Relaxed structures: CaWO4

Films of CaWO4 with (100) faces were cut to different thicknesses. Each has the bulk's composition, and bare surfaces. Indices refer to the conventional cell of the ordered crystal (I41/amd). The in-plane lattice was held at the bulk's, and all atoms relaxed.

CaWO4 (I41/amd), relaxed in r2SCAN+rVV10:
{"group": "I4_1/amd", "origin": 2, "cell": {"a": 7.332, "c": 6.618}, "sites": [["Ca", "4b", 0, 0.25, 0.375], ["O", "16h", 0, 0.0594, 0.7095], ["W", "4a", 0, 0.25, 0.875]]}

The (100) surface of CaWO4 (I41/amd), 3.7 Å film, relaxed in HSE06:
12
Lattice="7.3886 0 0 0 6.683 0 0 0 15.8044" pbc="T T F"
O 3.694 5.6 6.565
O 0 6.095 6.565
W 3.694 0.051 7.902
O 2.297 1.179 7.902
O 5.092 1.179 7.902
Ca 0 1.431 7.902
Ca 3.694 3.582 7.902
O 1.398 3.833 7.902
O 5.991 3.833 7.902
W 0 4.961 7.902
O 3.694 5.6 9.24
O 0 6.095 9.24

The (100) surface of CaWO4 (I41/amd), 3.7 Å film, relaxed in PBEsol:
12
Lattice="7.3507 0 0 0 6.6093 0 0 0 15.8044" pbc="T T F"
O 3.675 5.488 6.557
O 0 6.078 6.557
W 3.675 0.023 7.902
O 2.277 1.167 7.902
O 5.074 1.167 7.902
Ca 0 1.459 7.902
Ca 3.675 3.498 7.902
O 1.398 3.79 7.902
O 5.952 3.79 7.902
W 0 4.934 7.902
O 3.675 5.488 9.247
O 0 6.078 9.247

The (100) surface of CaWO4 (I41/amd), 3.7 Å film, relaxed in r2SCAN:
12
Lattice="7.3666 0 0 0 6.6462 0 0 0 15.8044" pbc="T T F"
O 3.683 5.533 6.559
O 0 6.098 6.559
W 3.683 0.024 7.902
O 2.289 1.17 7.902
O 5.078 1.17 7.902
Ca 0 1.476 7.902
Ca 3.683 3.509 7.902
O 1.395 3.814 7.902
O 5.972 3.814 7.902
W 0 4.96 7.902
O 3.683 5.533 9.246
O 0 6.098 9.246

The (100) surface of CaWO4 (I41/amd), 3.7 Å film, relaxed in r2SCAN+rVV10:
12
Lattice="7.3322 0 0 0 6.6183 0 0 0 15.8044" pbc="T T F"
O 3.666 5.494 6.558
O 0 6.088 6.558
W 3.666 0.011 7.902
O 2.277 1.164 7.902
O 5.055 1.164 7.902
Ca 0 1.497 7.902
Ca 3.666 3.467 7.902
O 1.389 3.8 7.902
O 5.943 3.8 7.902
W 0 4.953 7.902
O 3.666 5.494 9.247
O 0 6.088 9.247

The (100) surface of CaWO4 (I41/amd), 7.4 Å film, relaxed in HSE06:
24
Lattice="7.3886 0 0 0 6.683 0 0 0 19.4797" pbc="T T F"
O 3.694 5.513 6.581
O 0 6.183 6.581
O 2.3 1.128 7.767
O 5.089 1.128 7.767
O 1.394 3.884 7.767
O 5.994 3.884 7.767
W 3.694 0.019 7.851
W 0 4.993 7.851
Ca 0 1.601 7.967
Ca 3.694 3.412 7.967
O 3.694 5.667 9.31
O 0 6.028 9.31
O 0 2.325 10.17
O 3.694 2.687 10.17
Ca 0 0.07 11.513
Ca 3.694 4.942 11.513
W 3.694 1.652 11.629
W 0 3.36 11.629
O 2.3 0.543 11.713
O 5.089 0.543 11.713
O 1.394 4.47 11.713
O 5.994 4.47 11.713
O 0 2.171 12.898
O 3.694 2.841 12.898

The (100) surface of CaWO4 (I41/amd), 7.4 Å film, relaxed in PBEsol:
24
Lattice="7.3507 0 0 0 6.6093 0 0 0 19.4797" pbc="T T F"
O 3.675 5.419 6.585
O 0 6.148 6.585
O 2.277 1.129 7.771
O 5.073 1.129 7.771
O 1.398 3.828 7.771
O 5.953 3.828 7.771
W 3.675 0.009 7.862
W 0 4.948 7.862
Ca 0 1.599 7.965
Ca 3.675 3.358 7.965
O 3.675 5.581 9.329
O 0 5.986 9.329
O 0 2.276 10.15
O 3.675 2.681 10.15
Ca 0 0.054 11.514
Ca 3.675 4.903 11.514
W 3.675 1.643 11.617
W 0 3.314 11.617
O 2.277 0.523 11.709
O 5.073 0.523 11.709
O 1.398 4.434 11.709
O 5.953 4.434 11.709
O 0 2.114 12.894
O 3.675 2.843 12.894

The (100) surface of CaWO4 (I41/amd), 7.4 Å film, relaxed in r2SCAN:
24
Lattice="7.3666 0 0 0 6.6462 0 0 0 19.4797" pbc="T T F"
O 3.683 5.465 6.58
O 0 6.166 6.58
O 2.288 1.129 7.774
O 5.079 1.129 7.774
O 1.395 3.855 7.774
O 5.971 3.855 7.774
W 3.683 0.01 7.858
W 0 4.975 7.858
Ca 0 1.608 7.96
Ca 3.683 3.377 7.96
O 3.683 5.615 9.32
O 0 6.016 9.32
O 0 2.292 10.16
O 3.683 2.693 10.16
Ca 0 0.054 11.519
Ca 3.683 4.931 11.519
W 3.683 1.651 11.621
W 0 3.333 11.621
O 2.288 0.532 11.706
O 5.079 0.532 11.706
O 1.395 4.453 11.706
O 5.971 4.453 11.706
O 0 2.142 12.9
O 3.683 2.843 12.9

The (100) surface of CaWO4 (I41/amd), 7.4 Å film, relaxed in r2SCAN+rVV10:
24
Lattice="7.3322 0 0 0 6.6183 0 0 0 19.4797" pbc="T T F"
O 3.666 5.435 6.584
O 0 6.148 6.584
O 2.274 1.127 7.783
O 5.058 1.127 7.783
O 1.392 3.837 7.783
O 5.94 3.837 7.783
W 3.666 0.005 7.865
W 0 4.959 7.865
Ca 0 1.611 7.96
Ca 3.666 3.352 7.96
O 3.666 5.583 9.325
O 0 5.999 9.325
O 0 2.274 10.155
O 3.666 2.69 10.155
Ca 0 0.043 11.52
Ca 3.666 4.92 11.52
W 3.666 1.65 11.615
W 0 3.314 11.615
O 2.274 0.528 11.697
O 5.058 0.528 11.697
O 1.392 4.436 11.697
O 5.94 4.436 11.697
O 0 2.125 12.896
O 3.666 2.838 12.896

The (100) surface of CaWO4 (I41/amd), 11.0 Å film, relaxed in HSE06:
36
Lattice="7.3886 0 0 0 6.683 0 0 0 23.1551" pbc="T T F"
O 3.694 5.51 6.578
O 0 6.185 6.578
W 3.694 0.03 7.838
O 2.301 1.142 7.76
O 5.087 1.142 7.76
O 1.393 3.87 7.76
O 5.996 3.87 7.76
W 0 4.982 7.838
Ca 0 1.574 7.949
Ca 3.694 3.438 7.949
O 3.694 5.7 9.305
O 0 5.995 9.305
O 0 2.227 10.181
O 3.694 2.785 10.181
O 2.294 0.614 11.578
O 5.095 0.614 11.578
W 3.694 1.694 11.578
W 0 3.319 11.578
O 1.4 4.399 11.578
O 5.988 4.399 11.578
Ca 3.694 5.056 11.578
Ca 0 6.639 11.578
O 0 2.227 12.974
O 3.694 2.785 12.974
O 3.694 5.7 13.85
O 0 5.995 13.85
Ca 0 1.574 15.206
Ca 3.694 3.438 15.206
W 3.694 0.03 15.317
W 0 4.982 15.317
O 2.301 1.142 15.395
O 5.087 1.142 15.395
O 1.393 3.87 15.395
O 5.996 3.87 15.395
O 3.694 5.51 16.577
O 0 6.185 16.577

The (100) surface of CaWO4 (I41/amd), 11.0 Å film, relaxed in PBEsol:
36
Lattice="7.3507 0 0 0 6.6093 0 0 0 23.1551" pbc="T T F"
O 3.675 5.417 6.588
O 0 6.149 6.588
O 2.279 1.141 7.776
O 5.072 1.141 7.776
O 1.397 3.816 7.776
O 5.954 3.816 7.776
W 3.675 0.018 7.859
W 0 4.939 7.859
Ca 0 1.577 7.959
Ca 3.675 3.38 7.959
O 3.675 5.606 9.331
O 0 5.96 9.331
O 0 2.185 10.175
O 3.675 2.772 10.175
O 2.269 0.584 11.578
O 5.082 0.584 11.578
W 3.675 1.672 11.578
W 0 3.285 11.578
O 1.407 4.373 11.578
O 5.944 4.373 11.578
Ca 3.675 4.994 11.578
Ca 0 6.573 11.578
O 0 2.185 12.981
O 3.675 2.772 12.981
O 3.675 5.606 13.824
O 0 5.96 13.824
Ca 0 1.577 15.196
Ca 3.675 3.38 15.196
W 3.675 0.018 15.296
W 0 4.939 15.296
O 2.279 1.141 15.379
O 5.072 1.141 15.379
O 1.397 3.816 15.379
O 5.954 3.816 15.379
O 3.675 5.417 16.567
O 0 6.149 16.567

The (100) surface of CaWO4 (I41/amd), 11.0 Å film, relaxed in r2SCAN:
36
Lattice="7.3666 0 0 0 6.6462 0 0 0 23.1551" pbc="T T F"
O 3.683 5.464 6.579
O 0 6.167 6.579
O 2.289 1.141 7.775
O 5.077 1.141 7.775
O 1.394 3.843 7.775
O 5.973 3.843 7.775
W 3.683 0.019 7.852
Ca 0 1.587 7.95
Ca 3.683 3.397 7.95
W 0 4.966 7.852
O 3.683 5.64 9.318
O 0 5.991 9.318
O 0 2.207 10.177
O 3.683 2.778 10.177
O 2.279 0.593 11.578
O 5.087 0.593 11.578
W 3.683 1.68 11.578
W 0 3.305 11.578
O 1.404 4.392 11.578
O 5.963 4.392 11.578
Ca 3.683 5.02 11.578
Ca 0 6.611 11.578
O 0 2.207 12.978
O 3.683 2.778 12.978
O 3.683 5.64 13.837
O 0 5.991 13.837
Ca 0 1.587 15.205
Ca 3.683 3.397 15.205
W 3.683 0.019 15.303
W 0 4.966 15.303
O 2.289 1.141 15.38
O 5.077 1.141 15.38
O 1.394 3.843 15.38
O 5.973 3.843 15.38
O 3.683 5.464 16.576
O 0 6.167 16.576

The (100) surface of CaWO4 (I41/amd), 11.0 Å film, relaxed in r2SCAN+rVV10:
36
Lattice="7.3322 0 0 0 6.6183 0 0 0 23.1551" pbc="T T F"
O 3.666 5.433 6.59
O 0 6.149 6.59
O 2.276 1.138 7.793
O 5.057 1.138 7.793
O 1.391 3.826 7.793
O 5.942 3.826 7.793
W 3.666 0.012 7.867
W 0 4.952 7.867
Ca 0 1.593 7.958
Ca 3.666 3.37 7.958
O 3.666 5.605 9.33
O 0 5.977 9.33
O 0 2.195 10.178
O 3.666 2.769 10.178
O 2.264 0.584 11.578
O 5.068 0.584 11.578
W 3.666 1.671 11.578
W 0 3.293 11.578
O 1.402 4.38 11.578
O 5.93 4.38 11.578
Ca 3.666 4.996 11.578
Ca 0 6.587 11.578
O 0 2.195 12.977
O 3.666 2.769 12.977
O 3.666 5.605 13.825
O 0 5.977 13.825
Ca 0 1.593 15.197
Ca 3.666 3.37 15.197
W 3.666 0.012 15.288
W 0 4.952 15.288
O 2.276 1.138 15.362
O 5.057 1.138 15.362
O 1.391 3.826 15.362
O 5.942 3.826 15.362
O 3.666 5.433 16.565
O 0 6.149 16.565
